Relaxed point defects in Cd4TeSe3 (Pmm2)

Each is one defect in a periodic cell, named by the atoms that it adds and removes. Nearby atoms may have rearranged, and its site needn't be the most stable one. Unless it was free, the lattice is the bulk crystal's, which may come from another functional.

One Se vacancy (Cd24Se17Te6, charge +2), relaxed in r2SCAN+rVV10:
47
Lattice="0 8.7857 -6.1869 0 8.7857 6.1869 13.1736 0 0" pbc="T T T"
Te 2.158 8.711 -4.514
Te 11.02 8.712 -4.505
Te 6.588 8.829 -4.491
Cd 2.769 11.07 -3.298
Cd 10.409 11.08 -3.302
Cd 6.582 6.496 -2.98
Cd 2.284 6.451 -2.853
Cd 6.586 11.089 -2.855
Cd 10.879 6.452 -2.845
Se 0.001 2.242 -1.46
Se 13.171 6.366 -1.485
Se 13.171 15.332 -1.506
Se 4.383 2.275 -1.393
Se 8.794 2.273 -1.392
Se 4.449 6.506 -1.412
Se 8.713 6.507 -1.408
Se 4.445 15.322 -1.398
Se 8.731 15.325 -1.399
Se 4.417 11.063 -1.335
Se 8.759 11.066 -1.339
Cd 4.454 8.74 -0.059
Cd 8.72 8.745 -0.061
Cd 0.004 4.274 0.179
Cd 4.422 4.404 0.178
Cd 8.743 4.402 0.178
Cd 4.43 13.242 0.194
Cd 8.736 13.243 0.193
Cd 0.003 8.139 0.364
Cd 13.168 13.765 0.543
Se 10.981 4.472 1.648
Se 6.583 4.369 1.696
Se 2.191 4.466 1.658
Te 2.268 8.813 1.679
Te 6.588 8.814 1.712
Te 10.907 8.819 1.675
Se 6.584 13.148 1.693
Se 2.232 13.167 1.675
Se 10.933 13.171 1.678
Cd 6.588 6.493 3.234
Cd 2.292 6.53 3.317
Cd 10.88 6.534 3.31
Cd 2.213 11.091 3.307
Cd 6.589 11.082 3.328
Cd 10.964 11.092 3.306
Cd 13.171 8.806 6.084
Cd 4.404 8.792 6.154
Cd 8.777 8.791 6.158

One Se vacancy (Cd24Se17Te6, charge -2), relaxed in r2SCAN+rVV10:
47
Lattice="0 8.7857 -6.1869 0 8.7857 6.1869 13.1736 0 0" pbc="T T T"
Cd 8.926 8.825 -6.056
Cd 13.13 8.836 -6.135
Te 2.263 8.726 -4.553
Te 6.576 8.751 -4.506
Te 11.058 9.111 -4.227
Cd 2.069 6.331 -3.069
Cd 11.036 6.619 -2.888
Cd 6.592 11.07 -2.888
Cd 6.519 6.47 -2.821
Cd 1.826 10.691 -2.456
Cd 11.433 11.485 -2.292
Se 8.814 2.238 -1.42
Se 4.352 2.28 -1.441
Se 13.161 2.291 -1.414
Se 4.258 6.399 -1.4
Se 0.041 6.523 -1.354
Se 8.773 6.562 -1.396
Se 4.384 10.965 -1.426
Se 8.796 11.128 -1.431
Se 4.408 15.208 -1.447
Se 8.913 15.406 -1.409
Se 13.127 15.388 -1.382
Cd 0.399 9.203 -0.635
Cd 12.756 12.873 -0.315
Cd 4.38 8.707 -0.016
Cd 8.881 8.875 -0.017
Cd 8.828 4.398 0.172
Cd 4.276 13.075 0.199
Cd 8.767 13.227 0.198
Cd 4.251 4.316 0.328
Cd 0.008 4.396 0.255
Te 11.287 8.924 1.396
Se 1.926 13.042 1.445
Se 6.583 4.387 1.66
Se 10.966 4.396 1.733
Te 2.156 8.676 1.676
Te 6.642 8.757 1.683
Se 6.522 13.196 1.675
Se 10.936 13.286 1.725
Se 2.097 4.093 1.919
Cd 11.08 6.663 3.103
Cd 2.147 11.041 3.188
Cd 10.995 11.08 3.191
Cd 2.133 6.378 3.287
Cd 6.672 6.465 3.332
Cd 6.59 11.079 3.281
Cd 4.403 8.734 6.051

One Se vacancy (Cd24Se17Te6, charge -1, atomic moments summing to 0.5 μB), relaxed in r2SCAN+rVV10:
47
Lattice="0 8.7857 -6.1869 0 8.7857 6.1869 13.1736 0 0" pbc="T T T"
Cd 8.893 8.841 -6.089
Cd 13.13 8.801 -6.144
Te 2.215 8.747 -4.482
Te 6.592 8.746 -4.473
Te 11.045 9.046 -4.262
Cd 2.077 6.334 -3.022
Cd 11.037 6.564 -2.915
Cd 6.597 11.073 -2.88
Cd 6.546 6.442 -2.819
Cd 1.817 10.808 -2.516
Cd 11.487 11.329 -2.359
Se 8.858 11.12 -1.451
Se 4.352 2.261 -1.434
Se 8.811 2.264 -1.416
Se 13.165 2.28 -1.404
Se 4.279 6.396 -1.402
Se 8.802 6.513 -1.389
Se 4.341 10.982 -1.436
Se 4.372 15.269 -1.439
Se 13.141 15.335 -1.403
Se 8.893 15.408 -1.41
Se 0.022 6.579 -1.349
Cd 0.232 9.266 -0.57
Cd 12.897 12.87 -0.241
Cd 8.854 8.852 -0.055
Cd 4.392 8.709 -0.035
Cd 0.005 4.417 0.236
Cd 8.835 4.379 0.235
Cd 4.295 13.108 0.174
Cd 8.762 13.221 0.177
Cd 4.283 4.309 0.309
Te 11.227 8.907 1.428
Se 1.966 13.056 1.471
Te 2.118 8.732 1.593
Se 6.58 4.397 1.692
Te 6.632 8.768 1.669
Se 6.53 13.188 1.656
Se 10.971 13.238 1.66
Se 11.012 4.349 1.788
Se 2.103 4.147 1.887
Cd 11.055 6.635 3.124
Cd 2.139 6.434 3.238
Cd 2.154 11.035 3.203
Cd 10.996 11.083 3.214
Cd 6.642 6.496 3.339
Cd 6.588 11.079 3.279
Cd 4.397 8.76 6.131

One Te vacancy (Cd24Se18Te5, charge +2), relaxed in r2SCAN+rVV10:
47
Lattice="0 8.7857 -6.1869 0 8.7857 6.1869 13.1736 0 0" pbc="T T T"
Cd 8.776 8.788 -6.123
Te 6.486 8.785 -4.468
Te 11.068 8.785 -4.471
Cd 6.623 6.449 -2.924
Cd 10.936 6.45 -2.926
Cd 6.624 11.12 -2.925
Cd 10.936 11.119 -2.928
Cd 2.196 6.042 -2.56
Cd 2.193 11.539 -2.561
Se 8.781 2.239 -1.368
Se 0.027 2.337 -1.448
Se 4.358 2.335 -1.437
Se 4.439 6.53 -1.394
Se 8.78 6.546 -1.415
Se 13.123 6.533 -1.4
Se 4.439 11.046 -1.399
Se 8.781 11.032 -1.416
Se 13.121 11.049 -1.399
Se 0.028 15.246 -1.433
Se 4.363 15.24 -1.442
Se 8.784 15.337 -1.365
Cd 4.414 8.788 -0.001
Cd 8.778 8.788 -0.014
Cd 13.146 8.79 -0.004
Cd 8.787 4.406 0.142
Cd 8.779 13.167 0.144
Cd 4.471 4.409 0.241
Cd 13.094 4.41 0.23
Cd 4.466 13.164 0.236
Cd 13.092 13.166 0.237
Se 2.193 4.367 1.612
Te 2.192 8.787 1.65
Se 2.193 13.212 1.616
Se 6.637 4.416 1.685
Se 10.933 4.416 1.685
Te 6.589 8.788 1.713
Te 10.968 8.783 1.707
Se 6.63 13.157 1.685
Se 10.928 13.157 1.685
Cd 2.191 6.5 3.207
Cd 2.198 11.072 3.201
Cd 6.627 6.491 3.292
Cd 10.943 6.49 3.294
Cd 6.62 11.082 3.296
Cd 10.937 11.077 3.287
Cd 4.765 8.786 5.773
Cd 12.789 8.796 5.773

One Te vacancy (Cd24Se18Te5, charge -2), relaxed in r2SCAN+rVV10:
47
Lattice="0 8.7857 -6.1869 0 8.7857 6.1869 13.1736 0 0" pbc="T T T"
Cd 3.749 8.321 -5.511
Cd 0.688 9.222 -5.456
Te 6.502 8.737 -4.582
Te 11.074 8.844 -4.593
Cd 2.533 6.795 -3.536
Cd 1.831 10.806 -3.499
Cd 6.608 6.461 -2.939
Cd 11.064 6.572 -2.938
Cd 6.483 11.015 -2.935
Cd 10.952 11.111 -2.941
Se 0.252 6.654 -1.695
Se 4.136 10.928 -1.679
Se 4.376 6.473 -1.487
Se 13.162 11.111 -1.46
Se 8.771 2.298 -1.415
Se 8.834 6.514 -1.433
Se 8.722 11.066 -1.442
Se 8.796 15.275 -1.407
Se 13.17 2.269 -1.31
Se 4.398 15.285 -1.345
Se 4.29 1.984 -1.134
Se 0.091 15.595 -1.132
Cd 0.045 8.799 -0.132
Cd 4.333 8.768 -0.132
Cd 0.104 4.581 0.012
Cd 8.777 8.792 -0.028
Cd 4.286 12.996 0.026
Cd 4.339 4.338 0.129
Cd 0.039 13.246 0.139
Cd 8.848 4.416 0.25
Cd 8.721 13.151 0.257
Se 6.578 4.381 1.655
Se 2.179 4.516 1.676
Se 11.098 4.511 1.685
Te 2.188 8.795 1.696
Te 6.534 8.799 1.668
Te 11.021 8.772 1.67
Se 2.201 13.07 1.685
Se 6.468 13.062 1.691
Se 10.981 13.19 1.677
Cd 6.549 6.48 3.289
Cd 11.035 11.08 3.302
Cd 2.16 6.526 3.398
Cd 11.142 6.549 3.445
Cd 6.42 11.017 3.449
Cd 2.215 11.056 3.406
Cd 8.786 8.788 6.15

One Te vacancy (Cd24Se18Te5, charge -1, atomic moments summing to 0.5 μB), relaxed in r2SCAN+rVV10:
47
Lattice="0 8.7857 -6.1869 0 8.7857 6.1869 13.1736 0 0" pbc="T T T"
Cd 3.71 8.503 -5.594
Cd 0.713 9.067 -5.543
Te 6.446 8.739 -4.593
Te 11.125 8.834 -4.603
Cd 2.395 6.801 -3.426
Cd 1.974 10.819 -3.38
Cd 6.61 6.459 -2.958
Cd 11.045 6.548 -2.969
Cd 6.508 11.033 -2.968
Cd 10.947 11.109 -2.964
Se 0.211 6.64 -1.665
Se 4.182 10.942 -1.648
Se 4.347 6.516 -1.534
Se 8.826 6.52 -1.455
Se 0.01 11.067 -1.503
Se 8.731 11.056 -1.461
Se 8.77 2.299 -1.386
Se 8.797 15.267 -1.379
Se 0.051 2.219 -1.274
Se 4.353 15.34 -1.299
Se 4.293 2.027 -1.164
Se 0.086 15.553 -1.163
Cd 0.035 8.796 -0.101
Cd 4.343 8.768 -0.104
Cd 0.077 4.543 0.027
Cd 8.777 8.789 -0.037
Cd 4.312 13.035 0.043
Cd 4.346 4.373 0.105
Cd 0.034 13.212 0.113
Cd 8.822 4.441 0.251
Cd 8.746 13.123 0.259
Se 6.552 4.425 1.666
Se 2.182 4.462 1.658
Se 11.079 4.512 1.679
Te 2.19 8.795 1.701
Te 6.542 8.783 1.674
Te 11.009 8.782 1.676
Se 2.201 13.135 1.67
Se 6.486 13.057 1.688
Se 11.008 13.142 1.688
Cd 6.539 6.503 3.347
Cd 2.158 6.498 3.374
Cd 11.115 6.554 3.43
Cd 6.451 11.005 3.431
Cd 2.223 11.089 3.371
Cd 11.041 11.053 3.357
Cd 8.782 8.784 6.157

One Cd vacancy (Cd23Se18Te6, charge -2), loosely relaxed in r2SCAN+rVV10:
47
Lattice="0 8.7857 -6.1869 0 8.7857 6.1869 13.1736 0 0" pbc="T T T"
Cd 4.24 8.79 -6.111
Cd 8.935 8.787 -6.111
Te 1.888 8.787 -4.705
Te 11.289 8.794 -4.703
Te 6.587 8.789 -4.546
Cd 2.178 6.632 -2.999
Cd 10.995 6.638 -3.003
Cd 2.192 10.935 -3.001
Cd 10.999 10.945 -2.999
Cd 6.588 6.503 -2.908
Cd 6.594 11.072 -2.91
Se 4.371 2.257 -1.408
Se 8.807 2.259 -1.405
Se 0 6.529 -1.413
Se 4.37 6.521 -1.43
Se 8.807 6.524 -1.431
Se 0.007 11.057 -1.421
Se 4.377 11.057 -1.43
Se 8.808 11.058 -1.431
Se 4.369 15.321 -1.404
Se 8.805 15.323 -1.408
Se 0.002 2.11 -1.259
Se 0.001 15.481 -1.244
Cd 0.002 8.795 -0.025
Cd 4.358 8.788 -0.029
Cd 8.818 8.789 -0.029
Cd 0.006 4.33 0.108
Cd -0.001 13.25 0.106
Cd 4.352 4.384 0.194
Cd 8.825 4.387 0.194
Cd 4.353 13.193 0.195
Cd 8.823 13.194 0.192
Se 2.178 4.391 1.704
Se 6.589 4.409 1.671
Se 11.002 4.396 1.701
Te 2.194 8.785 1.732
Te 6.588 8.788 1.683
Te 10.983 8.79 1.731
Se 2.175 13.184 1.7
Se 6.589 13.168 1.672
Se 10.999 13.187 1.7
Cd 6.585 6.494 3.325
Cd 6.591 11.08 3.325
Cd 2.06 6.458 3.366
Cd 11.116 6.461 3.365
Cd 2.065 11.113 3.359
Cd 11.111 11.118 3.362

One interstitial Se atom (Cd24Se19Te6, charge -2), relaxed in r2SCAN+rVV10:
49
Lattice="0 8.7857 -6.1869 0 8.7857 6.1869 13.1736 0 0" pbc="T T T"
Cd 8.719 8.856 -6.125
Te 2.31 8.791 -4.51
Te 6.464 8.79 -4.513
Te 10.978 8.815 -4.469
Cd 6.574 6.488 -2.957
Cd 2.216 6.49 -2.949
Cd 2.258 11.072 -2.929
Cd 6.519 11.06 -2.921
Cd 10.975 11.104 -2.88
Cd 10.984 6.562 -2.776
Se 8.71 2.243 -1.417
Se 0.075 2.25 -1.424
Se 4.389 2.309 -1.437
Se 0.083 6.547 -1.414
Se 4.397 6.482 -1.43
Se 8.705 6.535 -1.42
Se 0.221 10.832 -1.392
Se 8.564 10.816 -1.396
Se 4.386 11.125 -1.394
Se 4.394 15.228 -1.392
Se 0.203 15.527 -1.386
Se 8.573 15.516 -1.381
Se 10.977 13.164 -1.344
Cd 4.398 8.809 -0.164
Cd 0.061 0.082 0.057
Cd 0.023 4.395 0.098
Cd 8.762 4.39 0.102
Cd 0.058 8.718 0.066
Cd 8.712 8.702 0.064
Cd 8.862 13.156 0.142
Cd 13.095 13.172 0.142
Cd 4.392 4.392 0.226
Cd 4.392 13.175 0.274
Se 10.98 4.391 1.408
Se 2.141 13.181 1.647
Se 6.643 13.172 1.647
Se 2.187 4.4 1.665
Se 6.597 4.387 1.665
Te 10.972 8.749 1.72
Te 2.313 8.775 1.679
Te 6.47 8.774 1.69
Se 10.979 13.187 2.019
Cd 2.21 11.079 3.229
Cd 6.576 11.077 3.24
Cd 2.253 6.505 3.277
Cd 6.532 6.491 3.271
Cd 10.974 6.453 3.313
Cd 10.976 11.015 3.393
Cd 4.384 8.764 6.012

One interstitial Se atom (Cd24Se19Te6, charge -1, atomic moments summing to 0.7 μB), relaxed in r2SCAN+rVV10:
49
Lattice="0 8.7857 -6.1869 0 8.7857 6.1869 13.1736 0 0" pbc="T T T"
Te 2.251 8.748 -4.559
Te 6.484 8.842 -4.454
Te 10.944 8.768 -4.481
Cd 2.22 6.472 -2.961
Cd 11.131 11.099 -2.992
Cd 6.555 6.518 -2.924
Cd 2.317 11.008 -2.941
Cd 6.601 11.15 -2.906
Cd 10.986 6.552 -2.742
Se 0.072 2.182 -1.415
Se 4.406 2.301 -1.425
Se 8.701 2.276 -1.418
Se 0.092 6.517 -1.412
Se 4.376 6.487 -1.418
Se 8.708 6.61 -1.405
Se 0.249 10.822 -1.401
Se 8.714 11.011 -1.394
Se 4.441 11.087 -1.394
Se 10.969 13.157 -1.368
Se 0.049 15.342 -1.392
Se 4.344 15.261 -1.39
Se 8.55 15.534 -1.395
Cd 4.371 8.786 -0.115
Cd 8.786 8.821 0.028
Cd 13.161 17.541 0.017
Cd 8.684 0.103 0.053
Cd 0.056 4.351 0.081
Cd 8.738 4.436 0.085
Cd 0.095 8.69 0.058
Cd 4.392 4.39 0.22
Cd 13.104 13.035 0.231
Cd 4.388 13.172 0.233
Cd 8.844 13.319 0.239
Se 10.984 4.388 1.375
Te 6.527 8.813 1.644
Se 2.193 4.343 1.667
Se 6.596 4.442 1.664
Te 2.293 8.715 1.742
Te 11.007 8.793 1.709
Se 2.169 13.139 1.665
Se 6.606 13.213 1.669
Se 10.977 13.189 2.008
Cd 10.83 6.449 3.195
Cd 6.57 11.092 3.229
Cd 2.174 6.411 3.299
Cd 6.476 6.549 3.259
Cd 2.227 11.047 3.257
Cd 10.973 11.025 3.424
Cd 4.406 8.784 6.06

One interstitial Te atom (Cd24Se18Te7, charge -2), loosely relaxed in r2SCAN+rVV10:
49
Lattice="0 8.7857 -6.1869 0 8.7857 6.1869 13.1736 0 0" pbc="T T T"
Cd 0.048 8.828 -6.118
Cd 8.689 9.087 -5.842
Te 2.453 8.773 -4.715
Te 11.039 9.013 -4.374
Te 6.498 9.119 -3.985
Cd 6.588 6.546 -2.963
Cd 2.302 6.582 -3.038
Cd 11.001 6.601 -2.96
Cd 2.235 10.994 -3.024
Cd 10.759 11.456 -2.735
Cd 6.731 11.366 -2.435
Te 9.359 13.925 -2.276
Se 0.098 6.65 -1.587
Se 4.124 15.055 -1.57
Se 8.806 6.326 -1.488
Se 0.012 11.143 -1.547
Se 4.456 2.038 -1.417
Se 8.828 2.283 -1.413
Se 4.403 6.384 -1.432
Se 4.29 11.06 -1.335
Se 0.059 15.339 -1.339
Se 8.781 10.76 -0.931
Se 7.275 15.929 -0.549
Cd 0.286 4.34 -0.318
Cd 4.446 8.701 -0.155
Cd 13.16 8.9 -0.176
Cd 4.928 17.247 -0.161
Cd 4.452 4.201 0.119
Cd 8.675 8.395 0.072
Cd 4.283 13.172 0.25
Cd 13.158 13.155 0.172
Cd 8.938 4.349 0.292
Cd 8.691 13.302 0.317
Se 11.408 4.293 1.217
Se 2.21 4.279 1.505
Te 2.191 8.66 1.521
Se 6.591 4.245 1.599
Te 11.013 8.806 1.596
Te 6.485 8.648 1.74
Se 10.986 13.223 1.712
Se 2.128 13.115 1.764
Se 6.48 13.115 1.768
Cd 11.512 6.431 2.87
Cd 2.036 6.358 3.115
Cd 2.369 10.884 3.171
Cd 6.521 6.313 3.271
Cd 6.64 10.985 3.289
Cd 10.984 11.077 3.255
Se 0.113 10.864 4.554

Cd in place of one Se atom (Cd25Se17Te6, charge +4), relaxed in r2SCAN+rVV10:
48
Lattice="0 8.7857 -6.1869 0 8.7857 6.1869 13.1736 0 0" pbc="T T T"
Te 10.95 8.589 -4.524
Te 2.23 8.656 -4.488
Te 6.603 8.804 -4.432
Cd 10.323 10.932 -3.322
Cd 2.872 11.018 -3.322
Cd 6.587 6.467 -2.955
Cd 2.322 6.41 -2.809
Cd 10.841 6.358 -2.818
Cd 6.594 11.004 -2.748
Se 13.166 6.434 -1.534
Se 4.386 2.232 -1.363
Se 8.801 2.221 -1.358
Se 4.463 6.495 -1.361
Se 8.711 6.469 -1.359
Se 8.657 15.256 -1.351
Se 13.16 15.341 -1.402
Se 8.788 11.033 -1.298
Se 4.404 11.058 -1.293
Se 4.488 15.294 -1.34
Cd 0.016 4.274 -0.082
Cd 4.474 8.738 -0.037
Cd 8.684 8.716 -0.046
Cd 4.472 17.554 -0.007
Cd 0.013 0.228 0.146
Cd 8.561 4.346 0.123
Cd 4.641 4.364 0.103
Cd 4.459 13.211 0.237
Cd 8.708 13.186 0.24
Cd 13.153 8.165 0.351
Cd -0.001 13.73 0.683
Te 2.252 8.849 1.639
Se 11.018 4.389 1.678
Se 2.191 4.464 1.657
Te 6.583 8.814 1.73
Te 10.884 8.8 1.661
Se 6.584 13.116 1.747
Se 10.911 13.115 1.692
Se 2.266 13.163 1.705
Se 6.591 4.31 1.819
Cd 0.023 4.584 3.102
Cd 6.568 6.517 3.225
Cd 10.724 6.627 3.342
Cd 10.923 11.047 3.301
Cd 2.265 11.085 3.299
Cd 2.423 6.709 3.355
Cd 6.596 11.054 3.359
Se 0.007 10.947 4.646
Cd 8.709 8.737 6.147

Cd in place of one Se atom (Cd25Se17Te6, charge -2), loosely relaxed in r2SCAN+rVV10:
48
Lattice="0 8.7857 -6.1869 0 8.7857 6.1869 13.1736 0 0" pbc="T T T"
Te 6.57 8.728 -4.619
Te 10.924 8.764 -4.491
Te 2.229 8.946 -4.454
Cd 6.75 11.046 -3.088
Cd 10.961 6.393 -2.964
Cd 6.688 6.545 -2.839
Cd 2.175 6.643 -2.837
Cd 2.571 11.284 -2.763
Cd 11.128 10.633 -2.26
Se 4.326 2.276 -1.48
Se 4.292 15.298 -1.521
Se 0.015 2.337 -1.449
Se 8.804 2.257 -1.431
Se 13.127 6.282 -1.401
Se 4.444 6.651 -1.419
Se 8.754 15.189 -1.416
Se 8.848 6.475 -1.304
Se 8.688 10.97 -1.319
Cd 0.461 11.083 -1.251
Se 4.795 11.142 -1.339
Cd 12.535 8.708 -0.573
Cd 0.007 0.166 0.047
Cd 4.245 8.912 -0.017
Cd 13.148 13.358 -0.008
Cd 4.413 4.446 0.065
Cd 8.628 8.733 0.113
Cd 4.328 13.258 0.217
Cd 9.015 4.308 0.289
Cd 8.745 13.109 0.251
Cd 13.142 4.287 0.37
Te 1.822 8.965 1.339
Se 6.646 4.388 1.548
Se 2.3 4.506 1.64
Se 10.964 13.098 1.654
Se 6.55 13.235 1.733
Se 2.152 13.357 1.71
Te 10.88 8.594 1.766
Te 6.405 8.746 1.789
Se 11.051 4.008 1.98
Cd 2.127 6.747 3.069
Cd 2.151 11.111 3.122
Cd 11.009 10.981 3.23
Cd 11.019 6.262 3.343
Cd 6.553 6.376 3.3
Cd 6.581 11.103 3.299
Se 0.038 6.804 4.726
Cd 8.811 8.724 6.063
Cd 4.281 8.752 6.075

Cd in place of one Se atom (Cd25Se17Te6, charge -4), relaxed in r2SCAN+rVV10:
48
Lattice="0 8.7857 -6.1869 0 8.7857 6.1869 13.1736 0 0" pbc="T T T"
Te 10.96 8.731 -4.634
Te 6.59 8.796 -4.582
Te 2.19 8.805 -4.542
Cd 6.616 6.541 -2.924
Cd 6.545 11.081 -2.907
Cd 2.108 6.6 -2.779
Cd 11.094 6.559 -2.823
Cd 11.142 10.726 -2.595
Cd 1.953 10.938 -2.628
Cd 13.075 12.575 -1.947
Se 0.011 2.396 -1.479
Se 4.356 15.232 -1.487
Se 8.774 15.206 -1.495
Se 4.432 2.23 -1.397
Se 8.762 2.254 -1.414
Se 8.782 6.632 -1.412
Se 4.444 6.651 -1.419
Se 4.399 11.034 -1.405
Se 8.692 11.066 -1.408
Se 13.163 15.309 -1.376
Se 0 6.793 -1.233
Cd 13.107 9.778 -0.776
Cd 4.359 4.473 0.093
Cd 8.869 4.466 0.131
Cd 4.308 8.848 0.098
Cd 8.868 8.865 0.069
Cd 13.163 4.532 0.16
Cd 4.369 13.152 0.19
Cd 8.859 13.151 0.216
Cd 0.13 12.134 0.774
Se 2.253 4.298 1.593
Se 6.596 4.342 1.567
Te 1.993 8.732 1.591
Te 11.158 8.733 1.614
Se 10.952 4.246 1.668
Te 6.591 8.759 1.726
Se 6.607 13.204 1.68
Se 10.931 13.234 1.822
Se 2.376 13.252 1.906
Cd 2.099 6.437 3.175
Cd 6.561 6.383 3.238
Cd 11.037 6.439 3.188
Cd 2.261 10.952 3.244
Cd 10.939 10.988 3.232
Cd 6.59 11.095 3.271
Cd 8.79 8.698 6.042
Cd 0.023 8.872 6.009
Cd 4.342 8.694 6.105

Cd in place of one Se atom (Cd25Se17Te6, charge +3, atomic moments summing to 0.5 μB), relaxed in r2SCAN+rVV10:
48
Lattice="0 8.7857 -6.1869 0 8.7857 6.1869 13.1736 0 0" pbc="T T T"
Te 2.198 8.693 -4.51
Te 10.978 8.684 -4.502
Te 6.592 8.786 -4.448
Cd 2.677 11.028 -3.198
Cd 10.503 11.022 -3.198
Cd 2.289 6.434 -2.859
Cd 10.869 6.42 -2.856
Cd 6.582 6.462 -2.926
Cd 6.592 11.046 -2.84
Cd 0.01 12.739 -2.667
Se 0.003 2.2 -1.476
Se 13.168 6.421 -1.52
Se 0.003 15.321 -1.505
Se 4.385 2.258 -1.376
Se 8.799 2.253 -1.373
Se 4.426 6.477 -1.375
Se 8.735 6.468 -1.37
Se 4.456 15.308 -1.368
Se 8.719 15.301 -1.37
Se 4.421 11.058 -1.33
Se 8.762 11.05 -1.329
Cd 4.473 8.736 -0.065
Cd 8.699 8.729 -0.063
Cd 13.171 0.072 0.015
Cd 0.009 4.307 0.036
Cd 4.495 4.366 0.179
Cd 8.684 4.357 0.187
Cd 4.446 13.213 0.213
Cd 8.724 13.208 0.211
Cd -0.001 8.178 0.344
Cd 13.172 13.616 0.512
Te 2.271 8.867 1.644
Te 10.899 8.852 1.649
Se 2.142 4.475 1.694
Se 11.042 4.462 1.693
Te 6.586 8.814 1.718
Se 6.586 13.139 1.719
Se 2.241 13.162 1.673
Se 10.931 13.154 1.671
Se 6.587 4.358 1.757
Cd 6.586 6.515 3.25
Cd 2.364 6.649 3.306
Cd 10.814 6.631 3.307
Cd 2.23 11.106 3.314
Cd 6.594 11.073 3.339
Cd 10.952 11.096 3.311
Cd 4.446 8.786 6.168
Cd 8.739 8.778 6.167

Cd in place of one Se atom (Cd25Se17Te6, charge -1, atomic moments summing to 0.5 μB), relaxed in r2SCAN+rVV10:
48
Lattice="0 8.7857 -6.1869 0 8.7857 6.1869 13.1736 0 0" pbc="T T T"
Te 6.586 8.743 -4.562
Te 10.925 8.674 -4.565
Te 2.18 8.975 -4.389
Cd 10.957 6.335 -2.996
Cd 6.714 11.06 -3.012
Cd 6.673 6.51 -2.845
Cd 2.188 6.643 -2.806
Cd 2.546 11.393 -2.849
Cd 11.1 10.501 -2.396
Se 4.333 2.26 -1.455
Se 4.283 15.367 -1.484
Se 0.015 2.319 -1.447
Se 8.808 2.272 -1.43
Se 13.109 6.308 -1.417
Se 4.445 6.631 -1.403
Se 8.742 15.202 -1.417
Se 8.854 6.437 -1.329
Se 8.727 10.961 -1.33
Cd 0.404 11.125 -1.254
Se 4.675 11.137 -1.343
Cd 12.484 8.707 -0.525
Cd 0.022 0.132 0.014
Cd 4.239 8.882 0.01
Cd 4.432 4.433 0.078
Cd 8.645 8.707 0.071
Cd 0.177 13.444 0.097
Cd 8.778 13.113 0.23
Cd 4.386 13.289 0.197
Cd 8.965 4.303 0.315
Cd 13.102 4.297 0.331
Te 1.796 8.971 1.334
Se 6.623 4.387 1.605
Se 2.267 4.559 1.591
Se 11.06 13.068 1.563
Se 6.587 13.212 1.718
Te 10.856 8.61 1.787
Te 6.425 8.76 1.756
Se 2.264 13.346 1.767
Se 11.046 3.995 1.971
Cd 2.14 6.752 3.081
Cd 11.005 11.017 3.231
Cd 2.165 11.085 3.155
Cd 10.976 6.26 3.313
Cd 6.537 6.422 3.302
Cd 6.581 11.091 3.303
Se 0.03 6.752 4.702
Cd 8.77 8.739 6.051
Cd 4.301 8.793 6.173

Cd in place of one Se atom (Cd25Se17Te6, charge -3, atomic moments summing to 0.5 μB), relaxed in r2SCAN+rVV10:
48
Lattice="0 8.7857 -6.1869 0 8.7857 6.1869 13.1736 0 0" pbc="T T T"
Te 11.006 8.694 -4.668
Te 2.215 8.712 -4.572
Te 6.612 8.779 -4.538
Cd 2.137 11.02 -2.987
Cd 6.688 6.498 -2.909
Cd 6.638 11.069 -2.874
Cd 11.085 6.633 -2.753
Cd 2.144 6.527 -2.743
Cd 11.293 10.696 -2.649
Cd 0.282 12.427 -1.738
Se 0.003 2.332 -1.472
Se 4.416 11.075 -1.474
Se 0.042 15.22 -1.452
Se 8.782 15.203 -1.489
Se 4.32 15.285 -1.544
Se 4.395 2.238 -1.426
Se 4.487 6.658 -1.441
Se 8.827 11.055 -1.426
Se 8.687 2.239 -1.33
Se 8.803 6.585 -1.315
Se 0.015 6.78 -1.214
Cd 12.97 9.74 -0.634
Cd 4.506 4.477 0.046
Cd 4.322 8.891 0.023
Cd 0.021 4.487 0.129
Cd 8.827 8.868 0.08
Cd 4.218 13.192 0.138
Cd 8.954 4.41 0.246
Cd 8.723 13.134 0.203
Cd 12.864 12.288 0.887
Te 1.946 8.878 1.446
Se 2.339 4.423 1.467
Se 6.655 4.342 1.614
Se 6.475 13.205 1.645
Te 11.094 8.744 1.667
Te 6.556 8.783 1.721
Se 11.083 4.174 1.778
Se 2.17 13.279 1.802
Se 10.642 13.235 2.022
Cd 2.106 6.553 3.045
Cd 6.568 6.413 3.246
Cd 11.044 6.423 3.206
Cd 2.235 11.036 3.2
Cd 6.572 11.114 3.263
Cd 10.864 10.937 3.36
Cd 0.054 8.775 5.975
Cd 4.406 8.714 6.098
Cd 8.78 8.67 6.081

Cd in place of one Te atom (Cd25Se18Te5, charge +2), relaxed in r2SCAN+rVV10:
48
Lattice="0 8.7857 -6.1869 0 8.7857 6.1869 13.1736 0 0" pbc="T T T"
Te 6.501 8.78 -4.456
Te 11.003 8.79 -4.468
Cd 1.005 8.781 -3.708
Cd 6.609 6.436 -2.917
Cd 10.916 6.43 -2.905
Cd 6.611 11.123 -2.926
Cd 10.934 11.148 -2.899
Cd 2.241 6.274 -2.719
Cd 2.226 11.262 -2.739
Se 0.033 2.324 -1.419
Se 4.359 2.323 -1.425
Se 8.781 2.262 -1.371
Se 4.434 6.536 -1.387
Se 8.766 6.536 -1.401
Se 13.137 6.54 -1.411
Se 4.432 11.041 -1.406
Se 8.768 11.038 -1.412
Se 13.134 11.06 -1.388
Se 0.028 15.265 -1.427
Se 4.364 15.252 -1.427
Se 8.785 15.309 -1.361
Cd 4.429 8.795 -0.005
Cd 8.77 8.791 -0.018
Cd 13.141 8.795 0.023
Cd 4.438 4.411 0.227
Cd 8.787 4.408 0.177
Cd 13.142 4.406 0.238
Cd 4.429 13.156 0.216
Cd 8.78 13.154 0.18
Cd 13.135 13.198 0.247
Se 2.201 4.354 1.647
Se 6.614 4.415 1.679
Se 10.961 4.428 1.685
Te 2.204 8.781 1.655
Te 6.594 8.783 1.724
Te 10.955 8.786 1.714
Se 10.953 13.145 1.69
Se 2.201 13.207 1.653
Se 6.603 13.153 1.676
Cd 2.201 6.49 3.223
Cd 2.199 11.067 3.224
Cd 6.618 6.481 3.299
Cd 10.946 6.503 3.305
Cd 6.609 11.085 3.296
Cd 10.953 11.066 3.309
Cd 4.723 8.787 5.831
Cd 12.917 8.793 5.864
Cd 8.717 8.788 6.18
